Relaxed structures: TiMo5Al2

The amount of Zn in TiMo5Al2 was varied, by putting it in place of one Al atom in cells of 32 and 16 atoms. In each cell the atoms and the lattice relaxed.

Zn substituting for Al in TiMo5Al2 (P-4m2), 12.5% Zn, relaxed in r2SCAN:
{"group": "Imm2", "cell": {"a": 9.936, "b": 9.95, "c": 9.857}, "sites": [["Al", "2a", 0, 0, 0.3744], ["Al", "2a", 0, 0, 0.8741], ["Al", "2b", 0, 0.5, 0.8737], ["Al", "8e", 0.2499, 0.2501, 0.1259], ["Mo", "4c", 0.2499, 0, 0.0005], ["Mo", "4c", 0.25, 0.5, 0.0008], ["Mo", "4d", 0, 0.1252, 0.1235], ["Mo", "4d", 0, 0.1253, 0.6242], ["Mo", "4d", 0, 0.3746, 0.6227], ["Mo", "4d", 0, 0.3748, 0.1233], ["Mo", "8e", 0.1247, 0.2497, 0.3764], ["Mo", "8e", 0.1253, 0.2501, 0.8761], ["Ti", "4c", 0.2481, 0.5, 0.2504], ["Ti", "4c", 0.2499, 0, 0.2495], ["Zn", "2b", 0, 0.5, 0.374]]}

Zn substituting for Al in TiMo5Al2 (P-4m2), 12.5% Zn, relaxed in PBEsol:
{"group": "Imm2", "cell": {"a": 9.882, "b": 9.893, "c": 9.797}, "sites": [["Al", "2a", 0, 0, 0.3744], ["Al", "2a", 0, 0, 0.8741], ["Al", "2b", 0, 0.5, 0.8739], ["Al", "8e", 0.2499, 0.2501, 0.1259], ["Mo", "4c", 0.25, 0.5, 0.0007], ["Mo", "4c", 0.25, 0.5, 0.5003], ["Mo", "4d", 0, 0.1252, 0.1235], ["Mo", "4d", 0, 0.1253, 0.6241], ["Mo", "4d", 0, 0.3746, 0.6227], ["Mo", "4d", 0, 0.3747, 0.1236], ["Mo", "8e", 0.1246, 0.2499, 0.3764], ["Mo", "8e", 0.125, 0.25, 0.8761], ["Ti", "4c", 0.248, 0.5, 0.2504], ["Ti", "4c", 0.25, 0, 0.2496], ["Zn", "2b", 0, 0.5, 0.3741]]}

Zn substituting for Al in TiMo5Al2 (P-4m2), 12.5% Zn, relaxed in HSE06:
{"group": "Imm2", "cell": {"a": 9.893, "b": 9.905, "c": 9.813}, "sites": [["Al", "2a", 0, 0, 0.3742], ["Al", "2a", 0, 0, 0.8738], ["Al", "2b", 0, 0.5, 0.873], ["Al", "8e", 0.25, 0.2501, 0.1263], ["Mo", "4c", 0.2498, 0, 0.0012], ["Mo", "4c", 0.2498, 0.5, 0.0014], ["Mo", "4d", 0, 0.1251, 0.1233], ["Mo", "4d", 0, 0.1252, 0.624], ["Mo", "4d", 0, 0.3745, 0.6225], ["Mo", "4d", 0, 0.3748, 0.1225], ["Mo", "8e", 0.1253, 0.2492, 0.3766], ["Mo", "8e", 0.1258, 0.25, 0.8764], ["Ti", "4c", 0.2485, 0.5, 0.2501], ["Ti", "4c", 0.2499, 0, 0.2491], ["Zn", "2b", 0, 0.5, 0.3736]]}

Zn substituting for Al in TiMo5Al2 (P-4m2), 25% Zn, relaxed in r2SCAN:
{"group": "Fmm2", "cell": {"a": 9.924, "b": 9.952, "c": 9.85}, "sites": [["Al", "4a", 0, 0, 0.6261], ["Al", "8b", 0.25, 0.25, 0.374], ["Mo", "8c", 0, 0.1255, 0.8779], ["Mo", "8c", 0, 0.1256, 0.3761], ["Mo", "8d", 0.2494, 0, 0.9983], ["Mo", "16e", 0.1252, 0.25, 0.6237], ["Ti", "8d", 0.2477, 0, 0.2502], ["Zn", "4a", 0, 0, 0.1263]]}

Zn substituting for Al in TiMo5Al2 (P-4m2), 25% Zn, relaxed in PBEsol:
{"group": "Fmm2", "cell": {"a": 9.869, "b": 9.894, "c": 9.79}, "sites": [["Al", "4a", 0, 0, 0.626], ["Al", "8b", 0.25, 0.25, 0.374], ["Mo", "8c", 0, 0.1254, 0.8778], ["Mo", "8c", 0, 0.1255, 0.3759], ["Mo", "8d", 0.2492, 0, 0.9986], ["Mo", "16e", 0.125, 0.2499, 0.1237], ["Ti", "8d", 0.2476, 0, 0.2501], ["Zn", "4a", 0, 0, 0.1262]]}

Zn substituting for Al in TiMo5Al2 (P-4m2), 25% Zn, relaxed in HSE06:
{"group": "Fmm2", "cell": {"a": 9.881, "b": 9.912, "c": 9.81}, "sites": [["Al", "4a", 0, 0, 0.6268], ["Al", "8b", 0.25, 0.25, 0.3735], ["Mo", "8c", 0, 0.1258, 0.8782], ["Mo", "8c", 0, 0.1258, 0.3767], ["Mo", "8d", 0.2498, 0, 0.9975], ["Mo", "16e", 0.1256, 0.2497, 0.6234], ["Ti", "8d", 0.2479, 0, 0.2506], ["Zn", "4a", 0, 0, 0.1266]]}
